Relaxed crystal structures

Cs3HSe2O8 (C2/m), relaxed in r2SCAN:
{"group": "C2/m", "cell": {"a": 10.925, "b": 6.384, "c": 8.457, "beta": 112.01}, "sites": [["Cs", "2a", 0, 0, 0], ["Cs", "4i", 0.1972, 0, 0.6087], ["H", "2b", 0, 0.5, 0], ["Se", "4i", 0.43, 0, 0.2358], ["O", "4i", 0.2891, 0, 0.2611], ["O", "4i", 0.3961, 0, 0.0215], ["O", "8j", 0.0165, 0.2875, 0.3111]]}

Tl3HSe2O8 (C2/m), relaxed in r2SCAN:
{"group": "C2/m", "cell": {"a": 10.368, "b": 6.006, "c": 8.203, "beta": 112.77}, "sites": [["Tl", "2a", 0, 0, 0], ["Tl", "4i", 0.1947, 0, 0.601], ["H", "2b", 0, 0.5, 0], ["Se", "4i", 0.4244, 0, 0.2357], ["O", "4i", 0.2768, 0, 0.2635], ["O", "4i", 0.3877, 0, 0.0144], ["O", "8j", 0.0164, 0.2733, 0.3136]]}

Ag3HSe2O8 (P-1), relaxed in r2SCAN:
{"group": "P-1", "cell": {"a": 5.298, "b": 5.479, "c": 8.104, "alpha": 92.98, "beta": 109.5, "gamma": 118.67}, "sites": [["Ag", "1a", 0, 0, 0], ["Ag", "2i", 0.3639, 0.2193, 0.5398], ["H", "1c", 0, 0.5, 0], ["Se", "2i", 0.8174, 0.3567, 0.2353], ["O", "2i", 0.7647, 0.3291, 0.016], ["O", "2i", 0.4913, 0.3074, 0.2452], ["O", "2i", 0.1191, 0.6794, 0.3552], ["O", "2i", 0.888, 0.1033, 0.2924]]}

Au3HSe2O8 (P-1), relaxed in r2SCAN:
{"group": "P-1", "cell": {"a": 6.002, "b": 7.122, "c": 8.715, "alpha": 85.12, "beta": 123.61, "gamma": 129.56}, "sites": [["Au", "1a", 0, 0, 0], ["Au", "2i", 0.2665, 0.2178, 0.4699], ["H", "1c", 0, 0.5, 0], ["Se", "2i", 0.8648, 0.4087, 0.2263], ["O", "2i", 0.7904, 0.3171, 0.0214], ["O", "2i", 0.528, 0.3831, 0.1654], ["O", "2i", 0.271, 0.7303, 0.3772], ["O", "2i", 0.8408, 0.2009, 0.3359]]}

Ag3HSe2O8 (P1), relaxed in r2SCAN:
{"group": "P1", "cell": {"a": 5.202, "b": 5.61, "c": 7.986, "alpha": 90.14, "beta": 111.43, "gamma": 115.61}, "sites": [["Ag", "1a", 0.01, 0.015, 0.99], ["Ag", "1a", 0.3712, 0.1526, 0.5675], ["Ag", "1a", 0.5773, 0.6923, 0.4657], ["H", "1a", 1.039, 0.5046, 0.0403], ["Se", "1a", 0.7913, 0.2837, 0.2703], ["Se", "1a", 0.1755, 0.6042, 0.7997], ["O", "1a", 0.7639, 0.2694, 0.0561], ["O", "1a", 0.2311, 0.6551, 1.0274], ["O", "1a", 0.4557, 0.2406, 0.2703], ["O", "1a", 0.5067, 0.6513, 0.7994], ["O", "1a", 0.0686, 0.582, 0.3935], ["O", "1a", 0.8979, 0.2936, 0.7123], ["O", "1a", 0.8745, 0.0434, 0.3529], ["O", "1a", 0.0755, 0.8361, 0.7193]]}

Au3HSe2O8 (C2/m), relaxed in r2SCAN:
{"group": "C2/m", "cell": {"a": 11.418, "b": 6.918, "c": 6.1, "beta": 98.35}, "sites": [["Au", "2a", 0, 0, 0], ["Au", "4e", 0.25, 0.25, 0], ["H", "2d", 0, 0.5, 0.5], ["Se", "4i", 0.2887, 0, 0.5762], ["O", "4i", 0.1643, 0, 0.9261], ["O", "4i", 0.3969, 0, 0.4168], ["O", "8j", 0.3384, 0.1966, 0.746]]}

Au3HSe2O8 (C2/m), relaxed in r2SCAN:
{"group": "C2/m", "cell": {"a": 8.385, "b": 6.762, "c": 8.464, "beta": 109.8}, "sites": [["H", "2a", 0, 0, 0], ["Au", "4e", 0.25, 0.25, 0], ["Au", "2d", 0, 0.5, 0.5], ["Se", "4i", 0.1966, 0, 0.6754], ["O", "4i", 0.1181, 0, 0.9521], ["O", "4i", 0.2672, 0, 0.5132], ["O", "8j", 0.3121, 0.1965, 0.7957]]}

K3HSe2O8 (C2/m), relaxed in r2SCAN:
{"group": "C2/m", "cell": {"a": 10.197, "b": 5.815, "c": 8.034, "beta": 115.06}, "sites": [["K", "2a", 0, 0, 0], ["K", "4i", 0.1969, 0, 0.6093], ["H", "2b", 0, 0.5, 0], ["Se", "4i", 0.4256, 0, 0.2348], ["O", "4i", 0.2762, 0, 0.2619], ["O", "4i", 0.3825, 0, 0.0049], ["O", "8j", 0.0216, 0.2667, 0.3143]]}

K3Na(SeO4)2 (P-3m1), relaxed in r2SCAN:
{"group": "P-3m1", "cell": {"a": 5.84, "c": 7.479}, "sites": [["Na", "1a", 0, 0, 0], ["K", "1b", 0, 0, 0.5], ["K", "2d", "1/3", "2/3", 0.8372], ["Se", "2d", "1/3", "2/3", 0.2781], ["O", "2d", "1/3", "2/3", 0.4957], ["O", "6i", 0.181, 0.819, 0.198]]}

Ag3HSe2O8 (P1), relaxed in r2SCAN:
{"group": "P1", "cell": {"a": 5.902, "b": 7.205, "c": 6.201, "alpha": 81.72, "beta": 59.03, "gamma": 65.7}, "sites": [["Ag", "1a", 0.32, 0, 0.36], ["Ag", "1a", 0.6141, 0.5088, 0.8089], ["Ag", "1a", 1.0174, 0.5211, 0.0793], ["H", "1a", 0.8205, 0.2188, 0.3137], ["Se", "1a", 0.0225, 0.002, -0.0382], ["Se", "1a", 0.3087, 0.4977, 0.4493], ["O", "1a", 0.8243, 0.8838, 0.1649], ["O", "1a", 1.0232, 0.1591, 0.1531], ["O", "1a", 0.3592, 0.8544, 0.7818], ["O", "1a", 0.8935, 0.154, 0.793], ["O", "1a", 0.4566, 0.6472, 0.2479], ["O", "1a", 0.2556, 0.3603, 0.3002], ["O", "1a", 1.0041, 0.6259, 0.7035], ["O", "1a", 0.5386, 0.3396, 0.5397]]}

Ag3HSe2O8 (Cc), relaxed in r2SCAN:
{"group": "Cc", "cell": {"a": 9.148, "b": 5.38, "c": 16.262, "beta": 110.09}, "sites": [["Ag", "4a", 0, 0.0129, 0], ["Ag", "4a", 0.8475, 0.034, 0.237], ["Ag", "4a", 0.1895, -0.0304, 0.7737], ["H", "4a", 0.7735, 0.6612, -0.0067], ["Se", "4a", 0.9366, 0.5176, 0.1208], ["Se", "4a", 0.0854, 0.4738, 0.88], ["O", "4a", 0.8125, 0.4853, 0.0139], ["O", "4a", 0.2213, 0.4277, 0.9767], ["O", "4a", 0.9879, 0.2277, 0.1467], ["O", "4a", 0.0357, 0.7704, 0.8678], ["O", "4a", 0.8292, 0.6345, 0.1737], ["O", "4a", 0.1542, 0.3903, 0.8023], ["O", "4a", 0.0786, 0.6993, 0.1183], ["O", "4a", 0.9338, 0.2966, 0.874]]}
